Relaxed structures: I41md NbAs(101) on Fm-3m BaS(100)

3 cells of NbAs(101) on 3 of BaS(100), with [1-1-1] along [001]; the film is strained by +1.3% and −4.5% in the plane and +1.7% along its normal. The learned potential PET-MAD placed the film on the substrate, for up to three pairs of terminations. DFT then relaxed up to 6 Å on each side of the interface, with the rest of the substrate held and the rest of the film rigid, and the same atoms of each slab alone.

The interface (24 As, 18 Ba, 24 Nb and 18 S atoms), relaxed in r2SCAN+rVV10:
84
Lattice="4.517 4.517 0 -9.034 4.517 0 0 0 44.8" pbc="T T F"
S 0.002 0.002 6.678
Ba -2.255 2.259 6.672
S -4.515 4.519 6.678
S 0.002 4.519 6.678
Ba -6.772 6.776 6.672
Ba -2.255 6.776 6.672
Ba 0.004 0.004 9.812
S -2.257 2.264 9.804
S 2.26 2.264 9.804
Ba -4.513 4.521 9.812
Ba 0.004 4.521 9.812
S -2.257 6.781 9.804
S 0 0 13.021
Ba -2.259 2.258 13.021
Ba 2.259 2.259 13.021
S -4.517 4.517 13.021
S 0 4.517 13.021
Ba -2.259 6.775 13.021
Ba 0 0 16.215
S -2.259 2.258 16.215
S 2.259 2.259 16.215
Ba -4.517 4.517 16.215
Ba 0 4.517 16.215
S -2.259 6.775 16.215
Ba -2.219 6.762 19.268
Ba -2.264 2.221 19.36
S -0.063 4.514 19.409
S -4.437 8.969 19.424
Ba 2.234 2.3 19.543
S -4.531 4.559 19.454
S -2.344 2.129 22.273
Ba -0.05 0.089 22.656
Ba -4.356 4.528 22.662
S -6.755 6.793 22.803
Ba -0.004 4.342 22.892
S -0.876 6.904 24.661
As -4.082 6.835 25.226
As -2.396 3.911 25.261
As -1.109 0.722 25.491
Nb 2.424 2.798 25.796
Nb 1.09 6.117 26.02
Nb -4.849 4.447 26.078
Nb -0.525 2.94 26.737
Nb -8.084 4.462 26.747
Nb -2.038 6.046 26.732
As 1.45 4.227 27.791
As -6.115 5.784 27.841
As -4.593 2.746 27.935
As -0.18 1.269 28.694
As -1.691 4.3 28.664
As -3.205 7.309 28.69
Nb -2.594 1.882 29.264
Nb -4.108 4.925 29.272
Nb -5.619 7.919 29.274
Nb 0.305 3.453 30.069
Nb -7.221 4.96 30.086
Nb -1.216 6.451 30.104
As -3.723 3.202 31.223
As 2.3 4.708 31.223
As -5.229 6.213 31.223
As 0.669 1.742 32.043
As -0.837 4.753 32.043
As -2.342 7.765 32.043
Nb -1.746 2.361 32.642
Nb -3.252 5.372 32.642
Nb -4.758 8.384 32.642
Nb 1.157 3.921 33.467
Nb -6.372 5.427 33.467
Nb -0.349 6.933 33.467
As -2.872 3.684 34.556
As 3.151 5.189 34.556
As -4.377 6.695 34.556
As 1.504 2.193 35.478
As -6.024 3.699 35.478
As -0.002 5.204 35.478
Nb -0.937 2.795 35.975
Nb -8.466 4.301 35.975
Nb -2.443 5.806 35.975
Nb -3.879 2.941 36.744
Nb 2.144 4.446 36.744
Nb -5.384 5.952 36.744
As -1.921 2.009 38.163
As -3.427 5.021 38.163
As -4.933 8.032 38.163

The strained slab of I41md NbAs(101) alone (24 As and 24 Nb atoms), relaxed in r2SCAN+rVV10:
48
Lattice="4.517 4.517 0 -9.034 4.517 0 0 0 25.92" pbc="T T F"
As -1.03 0.813 6.567
As -2.536 3.825 6.567
As -4.042 6.836 6.567
Nb 2.591 2.967 7.2
Nb -4.937 4.473 7.2
Nb 1.085 5.979 7.2
Nb -0.531 2.967 7.934
Nb -8.059 4.473 7.934
Nb -2.036 5.979 7.934
As -4.58 2.754 9.062
As 1.442 4.259 9.062
As -6.086 5.765 9.062
As -0.163 1.289 9.892
As -1.669 4.3 9.892
As -3.174 7.311 9.892
Nb -2.581 1.901 10.47
Nb -4.087 4.913 10.47
Nb -5.592 7.924 10.47
Nb 0.328 3.456 11.292
Nb -7.201 4.962 11.292
Nb -1.178 6.467 11.292
As -3.698 3.208 12.428
As 2.325 4.714 12.428
As -5.204 6.219 12.428
As 0.694 1.748 13.247
As -0.812 4.759 13.247
As -2.318 7.771 13.247
Nb -1.722 2.367 13.846
Nb -3.227 5.378 13.846
Nb -4.733 8.389 13.846
Nb -4.841 2.422 14.671
Nb 1.181 3.927 14.671
Nb -6.347 5.433 14.671
As -1.341 0.678 15.761
As -2.847 3.689 15.761
As -4.353 6.701 15.761
As 1.529 2.199 16.683
As -6 3.704 16.683
As 0.023 5.21 16.683
Nb -0.913 2.801 17.179
Nb -8.441 4.307 17.179
Nb -2.418 5.812 17.179
Nb -3.854 2.947 17.949
Nb 2.169 4.452 17.949
Nb -5.36 5.958 17.949
As -1.896 2.015 19.367
As -3.402 5.027 19.367
As -4.908 8.038 19.367

The interface (24 As, 18 Ba, 24 Nb and 18 S atoms), relaxed in r2SCAN+rVV10:
84
Lattice="4.517 4.517 0 -9.034 4.517 0 0 0 44.8" pbc="T T F"
S 0.002 0.002 6.976
Ba -2.255 2.259 6.97
S -4.515 4.519 6.976
S 0.002 4.519 6.976
Ba -6.772 6.776 6.97
Ba -2.255 6.776 6.97
Ba 0.004 0.004 10.11
S -2.257 2.264 10.102
S 2.26 2.264 10.102
Ba -4.513 4.521 10.11
Ba 0.004 4.521 10.11
S -2.257 6.781 10.102
S 0 0 13.319
Ba -2.259 2.258 13.319
Ba 2.259 2.259 13.319
S -4.517 4.517 13.319
S 0 4.517 13.319
Ba -2.259 6.775 13.319
Ba 0 0 16.513
S -2.259 2.258 16.513
S 2.259 2.259 16.513
Ba -4.517 4.517 16.513
Ba 0 4.517 16.513
S -2.259 6.775 16.513
Ba -2.268 2.249 19.717
S -4.512 4.514 19.74
Ba -6.78 6.767 19.716
Ba -2.236 6.751 19.702
S -4.518 9.022 19.683
S 0.003 4.492 19.76
S -2.281 2.183 22.844
S -2.197 6.756 22.786
Ba -4.467 8.965 22.81
S -6.786 6.763 22.868
Ba -4.528 4.531 22.955
Ba -0.018 4.471 23.029
As -1.065 1.19 25.701
As -2.52 4.087 25.692
As -4.062 7.104 25.684
As -5.624 4.209 26.425
As 0.413 5.717 26.43
As 1.917 2.695 26.477
Nb -0.502 3.294 27.09
Nb -8.048 4.776 27.052
Nb -2.018 6.286 27.069
Nb 2.4 4.856 27.849
Nb -3.629 3.357 27.855
Nb -5.141 6.36 27.864
As -0.127 1.582 29.03
As -1.643 4.607 29.033
As -3.142 7.611 29.021
As -3.259 1.643 29.85
As 2.763 3.148 29.861
As -4.764 4.651 29.855
Nb 0.349 3.759 30.451
Nb -7.175 5.262 30.452
Nb -1.158 6.772 30.452
Nb -1.267 0.797 31.267
Nb -2.773 3.809 31.267
Nb -4.279 6.82 31.267
As 0.722 2.051 32.403
As -6.807 3.557 32.403
As -0.784 5.062 32.403
As -2.34 2.125 33.231
As -3.846 5.137 33.231
As -5.351 8.148 33.231
Nb -4.774 2.739 33.733
Nb 1.249 4.245 33.733
Nb -6.279 5.75 33.733
Nb -0.385 1.277 34.689
Nb -1.891 4.288 34.689
Nb -3.397 7.3 34.689
As 1.664 2.571 35.612
As -5.865 4.077 35.612
As 0.158 5.583 35.612
As -1.506 2.579 36.772
As -3.012 5.59 36.772
As -4.518 8.602 36.772
Nb -4.047 3.119 37.131
Nb 1.975 4.624 37.131
Nb -5.553 6.13 37.131
Nb 0.801 1.897 37.822
Nb -6.727 3.402 37.822
Nb -0.704 4.908 37.822

The strained slab of I41md NbAs(101) alone (24 As and 24 Nb atoms), relaxed in r2SCAN+rVV10:
48
Lattice="4.517 4.517 0 -9.034 4.517 0 0 0 25.6" pbc="T T F"
As -1.122 1.086 6.746
As -2.628 4.097 6.746
As -4.133 7.108 6.746
As 1.899 2.684 7.524
As -5.629 4.19 7.524
As 0.393 5.696 7.523
Nb -0.53 3.275 8.132
Nb -8.058 4.781 8.131
Nb -2.035 6.287 8.132
Nb -3.636 3.336 8.952
Nb 2.386 4.842 8.952
Nb -5.142 6.348 8.952
As -0.14 1.584 10.09
As -1.646 4.595 10.09
As -3.152 7.607 10.09
As 2.751 3.135 10.936
As -4.777 4.641 10.936
As 1.245 6.147 10.936
Nb 0.336 3.748 11.522
Nb -7.192 5.254 11.523
Nb -1.17 6.759 11.522
Nb -1.276 0.79 12.339
Nb -2.781 3.801 12.339
Nb -4.287 6.812 12.339
As 0.713 2.043 13.476
As -6.815 3.549 13.476
As -0.792 5.055 13.476
As -2.349 2.118 14.303
As -3.854 5.129 14.303
As -5.36 8.14 14.303
Nb -4.782 2.731 14.805
Nb 1.241 4.237 14.805
Nb -6.288 5.742 14.805
Nb -0.394 1.269 15.762
Nb -1.899 4.28 15.762
Nb -3.405 7.292 15.762
As 1.655 2.564 16.685
As -5.873 4.069 16.685
As 0.15 5.575 16.685
As -1.515 2.571 17.845
As -3.02 5.583 17.845
As -4.526 8.594 17.845
Nb -4.056 3.111 18.204
Nb 1.967 4.616 18.204
Nb -5.562 6.122 18.204
Nb 0.793 1.889 18.894
Nb -6.736 3.395 18.894
Nb -0.713 4.9 18.894
